Relaxed structures: P63/mmc Ti2AlC(0001) on Fm-3m HfN(100)

6 cells of Ti2AlC(0001) on 5 of HfN(100), with [11-20] along [011]; the film is strained by +4.6% and +0.6% in the plane and −1.2% along its normal. The learned potential PET-MAD placed the film on the substrate, for up to three pairs of terminations. DFT then relaxed up to 6 Å on each side of the interface, with the rest of the substrate held and the rest of the film rigid, and the same atoms of each slab alone.

The strained slab of P63/mmc Ti2AlC(0001) alone (12 Al, 12 C and 24 Ti atoms), relaxed in r2SCAN+rVV10:
48
Lattice="3.192 0 0 0 15.9599 0 0 0 25.6" pbc="T T F"
Ti 1.648 1.045 7.214
Ti 0.052 3.705 7.214
Ti 1.648 6.365 7.214
Ti 0.052 9.025 7.214
Ti 1.648 11.685 7.214
Ti 0.052 14.345 7.214
C 0.052 1.925 8.278
C 1.648 4.585 8.278
C 0.052 7.245 8.278
C 1.648 9.905 8.278
C 0.052 12.565 8.278
C 1.648 15.225 8.278
Ti 0.052 0.152 9.447
Ti 1.648 2.812 9.447
Ti 0.052 5.472 9.447
Ti 1.648 8.132 9.447
Ti 0.052 10.791 9.447
Ti 1.648 13.451 9.447
Al 1.647 1.006 11.678
Al 0.051 3.666 11.678
Al 1.647 6.326 11.678
Al 0.051 8.986 11.678
Al 1.647 11.646 11.678
Al 0.051 14.306 11.678
Ti 0.054 0.133 13.897
Ti 1.65 2.793 13.897
Ti 0.054 5.453 13.897
Ti 1.65 8.113 13.897
Ti 0.054 10.773 13.897
Ti 1.65 13.433 13.897
C 0.056 1.907 15.028
C 1.651 4.567 15.028
C 0.056 7.227 15.028
C 1.651 9.887 15.028
C 0.056 12.547 15.028
C 1.651 15.207 15.028
Ti 1.651 1.024 16.167
Ti 0.055 3.684 16.167
Ti 1.651 6.344 16.167
Ti 0.055 9.004 16.167
Ti 1.651 11.664 16.167
Ti 0.055 14.324 16.167
Al 0.061 0.16 18.371
Al 1.657 2.82 18.371
Al 0.061 5.48 18.371
Al 1.657 8.14 18.371
Al 0.061 10.8 18.371
Al 1.657 13.46 18.371

The interface (12 Al, 12 C, 30 Hf, 30 N and 24 Ti atoms), relaxed in r2SCAN+rVV10:
108
Lattice="3.192 0 0 0 15.9599 0 0 0 38.4" pbc="T T F"
N 0.007 0 6.538
N 0.007 3.192 6.538
N 0.007 6.384 6.538
N 0.007 9.576 6.538
N 0.007 12.768 6.538
Hf 1.601 1.596 6.739
Hf 1.601 4.788 6.739
Hf 1.601 7.98 6.739
Hf 1.601 11.172 6.739
Hf 1.601 14.364 6.739
Hf 0.002 -0.001 8.898
N 1.6 1.595 8.877
Hf 0.002 3.191 8.898
N 1.6 4.787 8.877
Hf 0.002 6.383 8.898
N 1.6 7.979 8.877
Hf 0.002 9.575 8.898
N 1.6 11.171 8.877
Hf 0.002 12.767 8.898
N 1.6 14.363 8.877
N 0 0 11.15
Hf 1.596 1.596 11.15
N 0 3.192 11.15
Hf 1.596 4.788 11.15
N 0 6.384 11.15
Hf 1.596 7.98 11.15
N 0 9.576 11.15
Hf 1.596 11.172 11.15
N 0 12.768 11.15
Hf 1.596 14.364 11.15
Hf 3.192 0.011 13.441
N 1.595 1.599 13.385
Hf 3.191 3.19 13.449
N 1.595 4.793 13.377
Hf 3.191 6.383 13.4
N 1.595 7.977 13.367
Hf 3.192 9.579 13.427
N 1.595 11.175 13.363
Hf 3.191 12.764 13.422
N 1.595 14.366 13.37
Hf 1.595 11.193 15.635
Hf 1.595 1.593 15.66
Hf 1.595 4.802 15.667
N 3.191 6.381 15.72
Hf 1.595 7.963 15.651
N 3.191 9.573 15.716
N 3.191 12.782 15.746
Hf 1.595 14.373 15.655
N 3.191 -0.001 15.766
N 3.191 3.202 15.75
N 1.595 4.783 17.819
N 1.595 8.007 17.783
N 1.595 11.143 17.845
N 1.595 14.373 17.808
Hf 3.191 9.579 17.934
N 1.595 1.589 18.011
Hf 3.191 3.224 17.992
Hf 3.191 12.807 18.098
Hf 3.191 15.915 18.051
Hf 3.191 6.383 18.236
Al 1.594 1.637 20.42
Al 3.192 4.127 20.731
Al 1.595 6.665 20.747
Al 1.595 12.046 20.674
Al 3.192 14.455 20.682
Al 3.191 9.1 20.797
Ti 3.191 0.521 22.807
Ti 1.595 3.191 22.909
Ti 3.191 11.131 22.905
Ti 1.595 13.787 22.923
Ti 3.191 5.833 22.975
Ti 1.595 8.452 22.997
C 3.191 2.271 24.007
C 1.595 15.597 23.973
C 1.595 4.928 24.087
C 3.191 7.591 24.124
C 1.595 10.259 24.061
C 3.191 12.916 24.054
Ti 1.595 1.384 25.122
Ti 3.191 14.72 25.132
Ti 3.191 4.028 25.182
Ti 1.595 6.698 25.223
Ti 3.191 9.39 25.201
Ti 1.595 12.04 25.172
Al 3.192 0.537 27.433
Al 1.595 3.197 27.433
Al 3.192 5.857 27.433
Al 1.595 8.517 27.433
Al 3.192 11.177 27.433
Al 1.595 13.837 27.433
Ti 1.595 1.407 29.659
Ti 3.191 4.067 29.659
Ti 1.595 6.727 29.659
Ti 3.191 9.387 29.659
Ti 1.595 12.047 29.659
Ti 3.191 14.707 29.659
C 3.191 2.291 30.799
C 1.595 4.951 30.799
C 3.191 7.611 30.799
C 1.595 10.271 30.799
C 3.191 12.931 30.799
C 1.595 15.591 30.799
Ti 3.191 0.513 31.889
Ti 1.595 3.173 31.889
Ti 3.191 5.833 31.889
Ti 1.595 8.493 31.889
Ti 3.191 11.153 31.889
Ti 1.595 13.813 31.889

The strained slab of P63/mmc Ti2AlC(0001) alone (12 Al, 12 C and 24 Ti atoms), relaxed in r2SCAN+rVV10:
48
Lattice="3.192 0 0 0 15.9599 0 0 0 25.6" pbc="T T F"
Al 1.595 1.369 7.211
Al 3.191 4.029 7.211
Al 1.595 6.689 7.211
Al 3.191 9.349 7.211
Al 1.595 12.009 7.211
Al 3.191 14.669 7.211
Ti 3.191 0.505 9.393
Ti 1.595 3.166 9.393
Ti 3.191 5.825 9.393
Ti 1.595 8.485 9.393
Ti 3.191 11.146 9.393
Ti 1.595 13.805 9.393
C 3.191 2.28 10.54
C 1.595 4.939 10.54
C 3.191 7.599 10.54
C 1.595 10.259 10.54
C 3.191 12.919 10.54
C 1.595 15.579 10.54
Ti 1.595 1.397 11.653
Ti 3.191 4.056 11.653
Ti 1.595 6.716 11.653
Ti 3.191 9.377 11.653
Ti 1.595 12.036 11.653
Ti 3.191 14.696 11.654
Al 3.191 0.538 13.919
Al 1.595 3.198 13.919
Al 3.191 5.858 13.919
Al 1.595 8.518 13.919
Al 3.191 11.178 13.919
Al 1.595 13.838 13.919
Ti 1.594 1.407 16.145
Ti 3.19 4.067 16.145
Ti 1.594 6.727 16.145
Ti 3.19 9.387 16.145
Ti 1.594 12.047 16.145
Ti 3.19 14.707 16.145
C 3.19 2.291 17.285
C 1.594 4.951 17.285
C 3.19 7.611 17.285
C 1.594 10.271 17.285
C 3.19 12.931 17.285
C 1.594 15.591 17.285
Ti 3.19 0.513 18.374
Ti 1.594 3.173 18.374
Ti 3.19 5.833 18.374
Ti 1.594 8.493 18.374
Ti 3.19 11.153 18.374
Ti 1.594 13.813 18.374
